Relaxed structures from a DFT study of the coincidence interface of Si-terminated CoSi2(111) with N-terminated wurtzite AlN(000-1)

They can include metastable forms and reference structures, such as a clean host or a free molecule. Learned potentials proposed many of the starting structures, and made any amorphous part.

A slab (Al52Co26N52Si52), relaxed in r2SCAN with the first 26 atoms held:
182
Lattice="11.2757 0 0 -5.6379 9.765 0 0 0 29.8672" pbc="T T F"
N 9.541 0.501 23.278
N 1.301 1.252 23.278
N 4.337 2.003 23.278
N 7.373 2.754 23.278
N -0.867 3.505 23.278
N 2.168 4.257 23.278
N 5.204 5.008 23.278
N -3.036 5.759 23.278
N 0 6.51 23.278
N 3.036 7.261 23.278
N 6.072 8.012 23.278
N -2.168 8.764 23.278
N 0.867 9.515 23.278
Al 0 0 23.867
Al 3.036 0.751 23.867
Al 6.072 1.502 23.867
Al 9.107 2.253 23.867
Al 0.867 3.005 23.867
Al 3.903 3.756 23.867
Al 6.939 4.507 23.867
Al -1.301 5.258 23.867
Al 1.735 6.009 23.867
Al 4.77 6.76 23.867
Al -3.469 7.512 23.867
Al -0.434 8.263 23.867
Al 2.602 9.014 23.867
Si -0.674 2.921 6.816
Si 6.549 2.94 6.826
Si 2.944 3.021 6.832
Si 1.074 6.314 6.808
Si 4.817 6.308 6.838
Si -2.699 6.459 6.835
Si -4.567 9.533 6.887
Si -0.827 9.528 6.856
Si 2.957 9.524 6.855
Si 8.579 4.107 7.083
Co -0.806 5.188 7.424
Co 1.115 1.913 7.541
Co 4.769 1.901 7.524
Co 8.567 1.937 7.499
Co 2.929 5.21 7.453
Co 6.712 5.212 7.469
Co 1.069 8.467 7.495
Co -2.697 8.5 7.583
Co 4.835 8.456 7.55
Si 1.107 4.105 8.232
Si 4.782 4.119 8.199
Si -0.788 7.393 8.235
Si 6.665 0.826 8.288
Si 10.481 0.835 8.279
Si 2.945 7.375 8.294
Si 6.689 7.401 8.317
Si 2.942 0.851 8.421
Co 8.554 4.1 9.44
Si -0.668 5.276 9.604
Si 8.553 1.743 9.689
Si 2.934 5.199 9.743
Si 6.528 5.289 9.665
Si 1.12 1.912 9.829
Si 4.77 1.896 9.819
Si 1.076 8.471 9.784
Si 4.847 8.454 9.842
Si -2.696 8.495 9.876
Co 4.797 4.112 10.506
Co 10.464 0.912 10.638
Co 1.047 4.111 10.645
Co -0.78 7.312 10.582
Co 2.95 7.363 10.596
Co 6.691 0.847 10.719
Si -1.011 3.142 10.709
Co 6.704 7.331 10.743
Co 2.945 0.869 10.804
Si 6.791 3.103 10.771
Si -2.68 6.082 10.773
Si 1.109 6.312 11.282
Si 4.769 6.217 11.413
Si 2.987 9.516 11.418
Si 2.995 3.029 11.487
Si -0.866 9.451 11.5
Si -4.583 9.563 11.524
Si 8.535 4.028 12.368
Si 4.927 4.024 12.739
Si 1.222 4.214 12.849
Si -0.954 7.235 12.845
Si 3.037 7.435 12.815
Si 10.418 0.768 12.912
Co 6.84 2.718 12.941
Co -0.736 3.154 12.896
Co -3.077 6.162 12.917
Si 6.704 0.386 12.954
Si 6.301 7.501 13.004
Si 2.957 0.838 13.15
Co 4.72 6.047 13.787
Co -0.939 9.218 13.847
Co 2.968 9.435 13.794
Si -1.207 5.173 13.932
Co -4.701 9.701 13.9
Si 8.779 2.093 14.023
Co 3.221 3.358 13.958
Si 6.791 4.802 14.044
Si 5.229 1.747 14.207
Si 1.008 2.257 14.192
Si 2.461 5.612 14.162
Si -3.012 8.057 14.187
N -1.245 5.235 15.748
N 9.018 2.262 15.816
N 6.925 4.571 15.831
N 1.806 5.964 15.786
N 4.786 6.72 15.849
N 2.617 9.062 15.804
N 5.912 1.602 15.908
N 0.834 2.856 15.913
N -3.343 7.572 15.912
N -0.434 8.345 15.867
N -5.578 9.73 15.926
N 3.826 3.701 16.004
Al 9.584 0.463 16.343
Al 0.045 6.594 16.271
Al 3.093 7.327 16.335
Al 6.085 7.984 16.338
Al 0.874 9.556 16.311
Al 7.29 2.789 16.392
Al -0.888 3.461 16.365
Al 5.116 5 16.401
Al -2.993 5.793 16.369
N 3.028 0.747 16.537
Al 2.13 4.171 16.47
Al 1.285 1.14 16.616
Al -2.074 8.802 16.593
Al 4.248 2.041 16.661
N 0.024 6.503 18.233
N 9.538 0.511 18.298
N 7.371 2.766 18.299
N -0.887 3.516 18.279
N 5.201 5.003 18.336
N -3.025 5.74 18.281
N 3.031 7.27 18.285
N 6.085 7.988 18.317
N 0.875 9.544 18.298
N 2.127 4.249 18.367
N 1.213 1.264 18.506
N 4.38 2.059 18.535
N -2.131 8.675 18.488
Al 3.028 0.736 18.754
Al -1.287 5.273 18.844
Al 4.77 6.762 18.844
Al 2.599 9.028 18.833
Al 6.097 1.505 18.92
Al 9.103 2.252 18.856
Al 0.824 3.012 18.935
Al 3.89 3.79 18.933
Al 6.935 4.509 18.87
Al 1.735 6.022 18.856
Al -3.475 7.481 18.901
Al -0.382 8.251 18.877
Al 5.603 9.729 18.9
N 3.031 0.743 20.793
N 6.098 1.498 20.832
N 9.109 2.259 20.785
N 0.848 3.024 20.838
N 3.89 3.782 20.842
N 6.942 4.506 20.794
N -1.297 5.266 20.775
N 1.731 6.02 20.785
N 4.763 6.758 20.786
N -3.483 7.487 20.82
N -0.401 8.253 20.808
N 2.606 9.015 20.779
N 5.616 9.74 20.824
Al 9.536 0.499 21.338
Al 1.304 1.24 21.301
Al 4.326 1.994 21.297
Al 7.378 2.756 21.349
Al -0.878 3.513 21.35
Al 5.203 5.015 21.343
Al -3.033 5.754 21.345
Al 0.005 6.512 21.346
Al 3.036 7.267 21.329
Al 6.064 8 21.346
Al -2.164 8.766 21.292
Al 0.881 9.51 21.347
Al 2.158 4.269 21.352

A slab (Al52Co27N52Si54), relaxed in r2SCAN with the first 26 atoms held:
185
Lattice="11.2757 0 0 -5.6379 9.765 0 0 0 29.8672" pbc="T T F"
N 9.541 0.501 23.278
N 1.301 1.252 23.278
N 4.337 2.003 23.278
N 7.373 2.754 23.278
N -0.867 3.505 23.278
N 2.168 4.257 23.278
N 5.204 5.008 23.278
N -3.036 5.759 23.278
N 0 6.51 23.278
N 3.036 7.261 23.278
N 6.072 8.012 23.278
N -2.168 8.764 23.278
N 0.867 9.515 23.278
Al 0 0 23.867
Al 3.036 0.751 23.867
Al 6.072 1.502 23.867
Al 9.107 2.253 23.867
Al 0.867 3.005 23.867
Al 3.903 3.756 23.867
Al 6.939 4.507 23.867
Al -1.301 5.258 23.867
Al 1.735 6.009 23.867
Al 4.77 6.76 23.867
Al -3.469 7.512 23.867
Al -0.434 8.263 23.867
Al 2.602 9.014 23.867
Si 0.146 8.424 6.546
Si 0.091 1.935 6.645
Si 7.659 1.925 6.567
Si 3.812 1.962 6.608
Si -1.723 5.2 6.561
Si 1.977 5.232 6.62
Si 5.702 5.252 6.618
Si -3.71 8.47 6.637
Si 3.868 8.467 6.66
Co 5.74 0.851 7.173
Co 7.634 4.139 7.174
Co -1.777 7.376 7.19
Co 1.947 0.863 7.33
Co 9.496 0.851 7.335
Co 0.136 4.119 7.306
Co 3.828 4.144 7.327
Co 2.01 7.374 7.308
Co 5.714 7.39 7.384
Si 5.753 3.033 7.854
Si 9.506 3.043 7.974
Si 0.114 6.307 8.035
Si 7.631 6.294 7.993
Si -1.772 9.536 7.965
Si 1.981 3.023 8.092
Si 1.97 9.535 8.06
Si 3.843 6.299 8.15
Si 5.717 9.553 8.174
Si 5.74 0.816 9.432
Si 7.678 4.122 9.422
Si -1.756 7.379 9.445
Si 9.483 0.797 9.619
Si 1.915 0.862 9.591
Si 0.175 4.12 9.568
Si 3.8 4.16 9.574
Si 2.011 7.391 9.595
Si 5.675 7.415 9.636
Co 5.791 3.033 10.132
Co -1.707 3.02 10.298
Co -3.605 6.277 10.333
Co -1.782 9.501 10.283
Co 0.12 6.343 10.356
Co 1.902 9.528 10.42
Co 2.007 3.001 10.516
Co 3.809 6.3 10.626
Co 5.682 9.559 10.58
Si 3.965 1.909 10.768
Si -1.727 5.2 10.824
Si 5.765 5.167 10.799
Si 7.634 1.969 10.853
Si -3.676 8.484 10.945
Si 1.839 5.198 11.214
Si 0.019 8.495 11.191
Si 0.048 1.955 11.312
Si 3.761 8.58 11.388
Si 5.517 3.191 12.438
Si -1.902 3.295 12.546
Si 6.997 6.59 12.5
Si -0.252 6.461 12.605
Si -2.011 9.531 12.551
Si 1.793 3.124 12.731
Si 1.68 9.731 12.698
Si 3.308 6.479 12.822
Co 3.703 2.02 12.949
Co 5.202 5.38 12.931
Co -2.373 5.553 12.923
Co 7.425 2.239 13.057
Co -4.341 8.752 13.091
Co 1.506 5.152 13.607
Co -0.388 8.49 13.816
Co 3.315 8.702 13.832
Si 3.677 4.088 13.941
Si 7.117 4.43 13.858
Si 5.589 1.148 13.951
Co 0.075 2.619 13.978
Si 5.162 7.341 14.041
Si -2.667 7.574 14.025
Si 2.128 0.936 14.051
Si 1.522 7.36 14.125
Si 11.08 0.141 14.228
Si 9.192 1.573 14.181
Si -0.771 4.734 14.164
N 7.009 4.469 15.731
N 1.712 6.18 15.705
N 2.846 0.778 15.806
N 5.921 1.455 15.769
N 3.85 3.862 15.766
N 4.948 6.856 15.847
N -3.272 7.495 15.824
N 9.056 2.091 15.943
N -1.179 5.164 15.893
N -0.432 8.295 15.937
N 0.799 2.973 16.01
N 2.624 8.992 15.97
N 5.619 9.762 16.06
Al 4.199 2.046 16.29
Al 7.304 2.678 16.293
Al 2.06 4.312 16.278
Al 5.263 5.044 16.267
Al -2.946 5.714 16.328
Al -0.013 6.564 16.431
Al 3.144 7.292 16.388
Al -2.118 8.844 16.413
Al 0.879 9.498 16.384
Al -0.901 3.388 16.485
Al 6.25 8.042 16.453
Al 9.515 0.396 16.593
Al 1.221 1.293 16.566
N 4.294 2.022 18.236
N 7.339 2.739 18.247
N 2.147 4.292 18.245
N 5.224 5.007 18.219
N -3.019 5.745 18.263
N 0.005 6.512 18.332
N 3.071 7.233 18.31
N 6.134 8.006 18.35
N -2.165 8.799 18.33
N 0.872 9.533 18.324
N 1.294 1.256 18.434
N -0.919 3.48 18.38
N 9.542 0.478 18.454
Al 6.035 1.514 18.842
Al 3.889 3.783 18.806
Al 6.941 4.496 18.826
Al 3.038 0.772 18.908
Al 9.058 2.238 18.912
Al 0.855 3.033 18.872
Al -1.302 5.25 18.882
Al 1.747 6.013 18.875
Al 4.809 6.745 18.857
Al -3.422 7.499 18.888
Al -0.428 8.281 18.866
Al 2.586 8.984 18.894
Al -5.623 9.746 18.943
N 3.901 3.765 20.747
N 3.047 0.759 20.81
N 6.057 1.512 20.77
N 9.084 2.253 20.816
N 0.867 3.021 20.795
N 6.938 4.506 20.758
N -1.303 5.262 20.793
N 1.738 6.009 20.788
N 4.782 6.753 20.778
N -3.451 7.503 20.796
N -0.433 8.265 20.787
N 2.591 8.996 20.807
N 5.643 9.753 20.837
Al 9.532 0.492 21.348
Al 1.303 1.261 21.348
Al 4.336 2.018 21.348
Al -0.874 3.506 21.346
Al 2.171 4.26 21.347
Al 5.206 5.003 21.337
Al 0.001 6.513 21.346
Al 0.861 9.519 21.343
Al 7.357 2.757 21.351
Al -3.035 5.751 21.351
Al 3.043 7.253 21.35
Al 6.084 8 21.356
Al -2.16 8.766 21.354

A slab (Al52Co29N52Si58), relaxed in r2SCAN with the first 26 atoms held:
191
Lattice="11.2757 0 0 -5.6379 9.765 0 0 0 29.8672" pbc="T T F"
N 4.77 0.25 23.278
N 7.806 1.002 23.278
N -0.434 1.753 23.278
N 2.602 2.504 23.278
N 5.638 3.255 23.278
N 8.674 4.006 23.278
N 0.434 4.757 23.278
N 3.469 5.508 23.278
N 6.505 6.26 23.278
N -1.735 7.011 23.278
N 1.301 7.762 23.278
N 4.337 8.513 23.278
N -3.903 9.264 23.278
Al 0 0 23.867
Al 3.036 0.751 23.867
Al 6.072 1.502 23.867
Al 9.107 2.253 23.867
Al 0.867 3.005 23.867
Al 3.903 3.756 23.867
Al 6.939 4.507 23.867
Al -1.301 5.258 23.867
Al 1.735 6.009 23.867
Al 4.77 6.76 23.867
Al -3.469 7.512 23.867
Al -0.434 8.263 23.867
Al 2.602 9.014 23.867
Si 1.588 0.094 5.617
Si 5.398 0.085 5.55
Si 9.159 0.078 5.611
Si 3.485 3.332 5.615
Si 7.289 3.326 5.615
Si -0.254 3.351 5.622
Si -2.163 6.563 5.608
Si 1.661 6.559 5.605
Si 5.363 6.577 5.667
Co 5.392 2.25 6.237
Co 1.641 8.75 6.221
Co -2.145 8.772 6.212
Co 9.164 2.247 6.301
Co 1.606 2.269 6.32
Co -0.244 5.523 6.272
Co 3.508 5.467 6.349
Co 7.232 5.476 6.334
Co 5.367 8.744 6.335
Si 3.5 1.175 7.043
Si 7.273 1.152 7.044
Si -0.257 7.703 7.033
Si -0.249 1.153 7.107
Si -2.123 4.424 7.082
Si 5.368 4.384 7.144
Si 3.486 7.644 7.101
Si -4.005 7.669 7.06
Si 1.611 4.425 7.157
Si 5.411 2.2 8.491
Si -0.244 5.549 8.544
Si -2.148 8.797 8.48
Si 1.643 8.753 8.502
Si 9.157 2.25 8.569
Si 1.616 2.273 8.596
Si 3.476 5.426 8.633
Si 7.236 5.448 8.599
Si 5.357 8.716 8.603
Co 3.513 1.215 9.345
Co -0.26 7.76 9.324
Co -0.247 1.135 9.432
Co 7.279 1.146 9.353
Co -2.106 4.449 9.383
Co 3.446 7.592 9.429
Co -3.99 7.659 9.353
Co 5.32 4.267 9.534
Co 1.569 4.439 9.531
Si 5.402 6.527 10.085
Si -2.097 6.616 10.103
Si 9.137 0.029 10.161
Si 1.664 0.052 10.174
Si 5.388 0.19 10.158
Si -0.296 3.282 10.223
Si 7.357 3.276 10.216
Si 1.503 6.604 10.317
Si 3.347 3.327 10.498
Si -0.416 7.933 11.483
Si 3.497 1.119 11.558
Si 7.274 1.106 11.626
Si -2.035 4.464 11.592
Si 3.597 7.602 11.631
Si -3.873 7.671 11.58
Si -0.164 1.094 11.662
Si 5.596 4.279 11.719
Si 1.299 4.458 11.801
Co 5.578 6.505 12.369
Co 3.485 9.714 12.468
Co 7.685 3.111 12.617
Co -3.91 9.756 12.572
Co 5.345 0.28 12.714
Co -0.565 3.169 12.688
Co -1.889 6.659 12.661
Co 0.776 6.56 12.808
Co 2.543 2.807 12.897
Si 7.563 5.485 12.977
Si 5.437 8.59 13.007
Si 1.615 8.716 13.016
Si -0.776 5.135 13.838
Co -0.324 0.786 13.932
Si 3.349 0.85 13.944
Co 5.951 4.379 13.923
Si -3.071 8.083 13.905
Si 6.08 2.036 13.96
Si 9.138 2.047 13.999
Si -0.563 8.173 13.956
Si 2.191 5.752 14.145
Si 0.875 2.598 14.229
Si 3.911 3.732 14.246
Si 4.535 6.171 14.197
N -1.228 5.222 15.704
N -3.453 7.601 15.67
N 3.117 0.773 15.807
N 6.105 1.556 15.788
N 9.046 2.263 15.83
N -0.423 8.217 15.787
N 11.251 0.04 15.904
N 6.886 4.556 15.903
N 1.789 5.925 15.92
N 4.73 6.738 15.894
N 0.887 2.973 15.979
N 3.853 3.723 16.067
N 2.565 8.999 16.065
Al 8.623 4.032 16.294
Al 6.521 6.299 16.327
Al -1.738 6.976 16.319
Al -3.934 9.329 16.339
Al 4.844 0.249 16.359
Al 7.793 0.966 16.407
Al -0.495 1.727 16.423
Al 5.666 3.289 16.439
Al 1.331 7.737 16.39
Al 4.302 8.559 16.352
Al 2.609 2.454 16.526
Al 0.442 4.729 16.462
Al 3.48 5.485 16.593
N -1.747 6.999 18.239
N 4.794 0.241 18.278
N 7.791 1.035 18.331
N -0.463 1.766 18.342
N 8.682 4.027 18.253
N 0.429 4.749 18.346
N 6.518 6.3 18.274
N 1.267 7.711 18.323
N 4.364 8.5 18.32
N -3.881 9.275 18.272
N 2.595 2.473 18.4
N 5.637 3.249 18.356
N 3.477 5.507 18.439
Al 0 0 18.845
Al 6.947 4.53 18.827
Al 2.6 9.006 18.77
Al 3.056 0.721 18.894
Al 6.077 1.503 18.896
Al 9.086 2.277 18.875
Al 0.846 2.987 18.91
Al 3.912 3.734 18.927
Al -1.316 5.258 18.869
Al 1.72 6.005 18.93
Al 4.799 6.785 18.902
Al -3.466 7.526 18.853
Al -0.44 8.245 18.858
N 0.008 0.003 20.779
N 3.043 0.736 20.799
N 6.065 1.495 20.804
N 9.099 2.266 20.793
N 0.863 3.005 20.812
N 3.905 3.747 20.825
N 6.943 4.516 20.767
N -1.308 5.264 20.782
N 1.729 6.006 20.824
N 4.784 6.763 20.809
N -3.463 7.515 20.773
N -0.443 8.258 20.776
N 2.6 9.011 20.752
Al 7.809 0.991 21.332
Al -0.442 1.749 21.344
Al 5.648 3.257 21.346
Al 8.667 4.012 21.348
Al 6.514 6.261 21.347
Al 1.304 7.772 21.337
Al 4.332 8.521 21.329
Al -3.907 9.261 21.349
Al 4.773 0.242 21.358
Al 2.601 2.495 21.354
Al 0.426 4.757 21.359
Al 3.475 5.51 21.352
Al -1.737 7.013 21.351

A slab (Al52Co31N52Si62), relaxed in r2SCAN with the first 26 atoms held:
197
Lattice="11.2757 0 0 -5.6379 9.765 0 0 0 29.8672" pbc="T T F"
N 4.77 0.25 23.278
N 7.806 1.002 23.278
N -0.434 1.753 23.278
N 2.602 2.504 23.278
N 5.638 3.255 23.278
N 8.674 4.006 23.278
N 0.434 4.757 23.278
N 3.469 5.508 23.278
N 6.505 6.26 23.278
N -1.735 7.011 23.278
N 1.301 7.762 23.278
N 4.337 8.513 23.278
N -3.903 9.264 23.278
Al 0 0 23.867
Al 3.036 0.751 23.867
Al 6.072 1.502 23.867
Al 9.107 2.253 23.867
Al 0.867 3.005 23.867
Al 3.903 3.756 23.867
Al 6.939 4.507 23.867
Al -1.301 5.258 23.867
Al 1.735 6.009 23.867
Al 4.77 6.76 23.867
Al -3.469 7.512 23.867
Al -0.434 8.263 23.867
Al 2.602 9.014 23.867
Si -0.386 1.631 4.994
Si 3.444 1.606 5.015
Si -2.255 4.887 5.024
Si 1.497 4.897 4.996
Si 5.279 4.865 4.994
Si -0.378 8.15 5.042
Si -4.111 8.15 4.973
Si 3.395 8.153 5.023
Si 7.136 1.638 5.067
Co 1.531 0.568 5.627
Co 3.381 3.779 5.644
Co 5.284 7.053 5.645
Co 9.021 0.553 5.716
Co -0.381 3.801 5.689
Co 7.155 3.808 5.724
Co -2.255 7.054 5.682
Co 1.514 7.071 5.685
Co 5.289 0.532 5.779
Si 3.399 5.951 6.417
Si 5.296 9.236 6.421
Si 1.498 2.724 6.463
Si 5.268 2.728 6.497
Si 9.028 2.723 6.513
Si -0.369 5.973 6.465
Si 7.151 5.974 6.496
Si -2.257 9.22 6.489
Si 1.524 9.222 6.53
Si 1.526 0.573 7.904
Si 3.362 3.773 7.924
Si 5.31 7.04 7.905
Si 5.272 0.538 8.042
Si 9.041 0.567 7.977
Si -0.403 3.815 7.971
Si 7.145 3.819 8.003
Si -2.256 7.048 7.958
Si 1.513 7.039 7.95
Co 3.414 5.917 8.716
Co 5.334 9.25 8.726
Co 1.467 2.724 8.785
Co 5.249 2.746 8.815
Co -0.359 5.998 8.778
Co -2.293 9.202 8.819
Co 9.01 2.703 8.859
Co 7.141 5.996 8.851
Co 1.553 9.205 8.914
Si 3.495 8.086 9.248
Si 3.354 1.632 9.476
Si -2.236 4.897 9.546
Si 1.505 4.892 9.542
Si -0.39 1.635 9.582
Si 7.117 1.673 9.606
Si 5.265 4.917 9.614
Si -4.168 8.148 9.613
Si -0.411 8.142 9.578
Si 1.381 2.71 11.049
Si -0.332 5.996 11.034
Si 3.36 5.99 10.967
Si 5.181 9.262 10.959
Si 5.21 2.787 11.05
Si 7.114 6.028 11.109
Si -2.368 9.167 11.088
Si 1.228 9.413 11.114
Si 9 2.666 11.159
Co 3.112 8.28 11.389
Co 3.29 1.583 11.75
Co -2.141 4.866 11.836
Co 1.492 4.909 11.928
Co 6.964 1.744 12.03
Co -0.495 8.138 11.958
Co -0.444 1.535 12.095
Co 5.234 5.012 12.127
Si 3.342 3.763 12.319
Co -4.372 8.159 12.271
Si 1.504 0.608 12.514
Si 7.222 3.88 12.472
Si -2.282 7.044 12.531
Si 1.548 7.131 12.485
Si 8.807 0.506 12.582
Si -0.373 3.762 12.623
Si 4.747 7.433 12.594
Si 5.116 0.593 12.657
Co 1.52 3.237 13.849
Si 5.274 9.601 13.849
Co 2.795 8.518 13.941
Si 0.277 8.525 14
Si 3.369 1.723 14.066
Si 6.001 2.39 14.15
Si -2.36 5.114 14.054
Si 2.209 5.357 14.159
Si -3.966 6.949 14.168
Co 4.121 3.922 14.357
Co 6.619 4.704 14.381
Si 4.81 6.043 14.392
N 5.621 9.746 15.642
N 3.117 0.842 15.701
N -1.437 5.249 15.673
N -0.356 8.277 15.698
N 6.136 1.606 15.82
N 0.891 2.972 15.834
N 1.726 5.924 15.845
N -3.534 7.539 15.833
N 2.632 8.976 15.885
N 9.115 2.263 16.021
N 4.727 6.723 16.071
Al -3.881 9.345 16.247
Al 4.839 0.308 16.311
Al 7.87 0.998 16.341
Al -0.45 1.781 16.293
N 3.915 3.753 16.321
N 6.932 4.538 16.313
Al 0.352 4.683 16.275
Al -1.741 7.032 16.28
Al 1.368 7.722 16.377
Al 4.33 8.519 16.405
Al 2.563 2.545 16.477
Al 8.647 3.937 16.495
Al 5.651 3.283 16.62
Al 3.427 5.476 16.62
Al 6.486 6.27 16.602
N 4.778 0.25 18.239
N -1.725 7.027 18.218
N -3.884 9.29 18.202
N 7.783 0.965 18.315
N -0.4 1.719 18.279
N 0.398 4.759 18.252
N 1.295 7.738 18.29
N 4.362 8.536 18.326
N 2.57 2.477 18.391
N 8.712 4.019 18.411
N 5.654 3.218 18.507
N 3.435 5.542 18.485
N 6.504 6.316 18.469
Al 9.123 2.221 18.789
Al -0.429 8.267 18.834
Al 0.03 0.012 18.863
Al 3.043 0.746 18.861
Al 6.089 1.465 18.917
Al 0.834 2.999 18.856
Al 3.889 3.739 18.89
Al 6.963 4.514 18.895
Al -1.296 5.277 18.877
Al 1.679 5.998 18.909
Al 4.758 6.798 18.948
Al -3.442 7.558 18.864
Al 2.605 9.007 18.854
N 3.044 0.739 20.783
N 6.073 1.472 20.826
N 9.113 2.235 20.769
N 0.85 3.015 20.79
N 3.891 3.752 20.823
N 6.948 4.514 20.825
N -1.296 5.281 20.796
N 1.704 6.01 20.816
N 4.768 6.775 20.845
N -3.444 7.538 20.785
N -0.434 8.266 20.761
N 2.606 9 20.785
N -5.617 9.763 20.787
Al 7.818 0.994 21.335
Al -0.439 1.752 21.331
Al 2.592 2.503 21.329
Al 5.639 3.252 21.322
Al 8.681 3.995 21.317
Al 3.459 5.507 21.337
Al 6.518 6.268 21.333
Al 1.297 7.766 21.344
Al 4.77 0.242 21.355
Al 0.421 4.756 21.358
Al -1.726 7.021 21.351
Al 4.341 8.524 21.351
Al -3.894 9.27 21.356

A slab (Al52Co25N52Si50), relaxed in r2SCAN with the first 26 atoms held:
179
Lattice="11.2757 0 0 -5.6379 9.765 0 0 0 29.8672" pbc="T T F"
N 9.541 0.501 23.278
N 1.301 1.252 23.278
N 4.337 2.003 23.278
N 7.373 2.754 23.278
N -0.867 3.505 23.278
N 2.168 4.257 23.278
N 5.204 5.008 23.278
N -3.036 5.759 23.278
N 0 6.51 23.278
N 3.036 7.261 23.278
N 6.072 8.012 23.278
N -2.168 8.764 23.278
N 0.867 9.515 23.278
Al 0 0 23.867
Al 3.036 0.751 23.867
Al 6.072 1.502 23.867
Al 9.107 2.253 23.867
Al 0.867 3.005 23.867
Al 3.903 3.756 23.867
Al 6.939 4.507 23.867
Al -1.301 5.258 23.867
Al 1.735 6.009 23.867
Al 4.77 6.76 23.867
Al -3.469 7.512 23.867
Al -0.434 8.263 23.867
Al 2.602 9.014 23.867
Si -0.916 3.139 6.93
Si 2.822 3.116 6.894
Si 6.593 3.152 6.897
Si -2.768 6.416 6.911
Si 0.925 6.43 6.896
Si 4.694 6.428 6.862
Si -0.931 9.643 6.917
Si -4.669 9.667 6.917
Si 2.821 9.655 6.91
Co 2.793 5.311 7.504
Co 6.599 5.353 7.519
Co 4.712 2.048 7.57
Co 0.962 2.052 7.621
Co 8.463 2.058 7.564
Co -0.908 5.309 7.603
Co -2.795 8.572 7.603
Co 0.947 8.582 7.608
Co 4.709 8.595 7.569
Si 4.695 4.259 8.237
Si 8.469 4.241 8.342
Si 2.837 7.478 8.322
Si 2.831 0.965 8.395
Si 6.591 0.973 8.381
Si 10.35 0.982 8.388
Si 0.957 4.215 8.399
Si -0.923 7.481 8.388
Si 6.583 7.524 8.354
Si 4.678 2.028 9.819
Si 8.493 2.048 9.823
Si 2.782 5.314 9.788
Si 6.585 5.418 9.773
Si 4.711 8.612 9.849
Si 0.973 2.036 9.895
Si -0.896 5.301 9.88
Si -2.795 8.577 9.877
Si 0.988 8.554 9.874
Co 4.677 4.288 10.52
Co 8.428 4.221 10.648
Co 2.864 7.434 10.623
Co 10.326 1.039 10.736
Co -0.904 7.467 10.689
Co 6.586 7.56 10.685
Co 2.879 0.956 10.781
Co 6.612 0.972 10.773
Co 0.977 4.179 10.754
Si 6.498 3.216 10.968
Si -2.831 6.391 11.355
Si -0.912 9.567 11.426
Si -0.989 3.237 11.452
Si 2.947 3.152 11.492
Si 0.959 6.416 11.549
Si 4.771 6.383 11.454
Si 2.883 9.546 11.476
Si -4.711 9.746 11.545
Si 4.921 4.216 12.773
Si 2.973 7.314 12.871
Si 6.434 7.722 12.931
Si 6.666 0.482 12.96
Si 10.176 0.882 12.974
Si 2.769 1.095 13.025
Co 6.987 2.84 13.007
Si 1.288 4.305 12.958
Co -2.544 4.761 13.032
Co 4.922 6.281 13.808
Co 2.795 9.28 13.849
Co 0.792 0.194 13.902
Co 3.372 3.09 13.913
Co 1.168 6.296 13.895
Si 9.018 2.683 13.998
Si -2.824 7.087 13.985
Si -0.451 7.956 13.983
Si 6.841 4.81 14.131
Si 5.358 1.987 14.188
Si 0.947 2.435 14.222
Si -0.891 5.384 14.206
N 9.091 2.343 15.804
N 4.784 6.725 15.8
N -3.326 7.411 15.776
N -0.418 8.305 15.811
N 2.617 9.099 15.813
N 5.926 1.596 15.878
N 0.837 2.922 15.945
N 3.82 3.71 15.923
N 6.904 4.552 15.912
N 1.722 6.051 15.894
N -5.561 9.739 15.864
N -1.2 5.264 15.989
Al 9.606 0.502 16.302
Al 3.056 7.299 16.252
Al 6.105 7.962 16.254
Al 0.88 9.575 16.323
N 3.028 0.707 16.363
Al 7.323 2.772 16.392
Al 2.14 4.298 16.371
Al 5.096 5.001 16.393
Al -0.853 3.494 16.5
Al -2.99 5.721 16.487
Al 0.082 6.575 16.487
Al -2.143 8.75 16.465
Al 1.305 1.163 16.557
Al 4.218 2.03 16.583
N 9.547 0.523 18.27
N 7.375 2.75 18.303
N 2.141 4.263 18.337
N 5.188 5.002 18.329
N 3.052 7.284 18.271
N 6.108 7.993 18.262
N 0.856 9.536 18.276
N -0.875 3.511 18.375
N -3.031 5.728 18.363
N 0.013 6.535 18.38
N -2.142 8.666 18.391
N 1.243 1.261 18.453
N 4.357 2.042 18.468
Al 3.032 0.717 18.748
Al 4.777 6.774 18.819
Al 2.607 9.026 18.804
Al 6.078 1.505 18.899
Al 9.105 2.241 18.883
Al 0.866 3.014 18.927
Al 3.878 3.781 18.906
Al 6.914 4.494 18.881
Al -1.285 5.272 18.912
Al 1.766 6.031 18.853
Al -3.476 7.486 18.904
Al -0.41 8.276 18.917
Al 5.618 9.733 18.862
N 3.034 0.735 20.775
N 6.087 1.499 20.814
N 9.104 2.251 20.802
N 0.864 3.016 20.835
N 3.893 3.771 20.826
N 6.935 4.499 20.802
N -1.298 5.263 20.82
N 1.745 6.02 20.794
N 4.773 6.764 20.774
N -3.479 7.499 20.819
N -0.417 8.272 20.826
N 2.602 9.02 20.763
N 5.62 9.743 20.798
Al 9.538 0.493 21.335
Al 1.307 1.237 21.302
Al 4.323 1.993 21.302
Al -0.869 3.504 21.35
Al 2.166 4.269 21.35
Al 5.198 5.015 21.336
Al -3.039 5.753 21.347
Al 0.013 6.516 21.341
Al 3.043 7.271 21.32
Al 6.064 8.005 21.343
Al -2.171 8.77 21.325
Al 0.882 9.518 21.348
Al 7.372 2.752 21.351
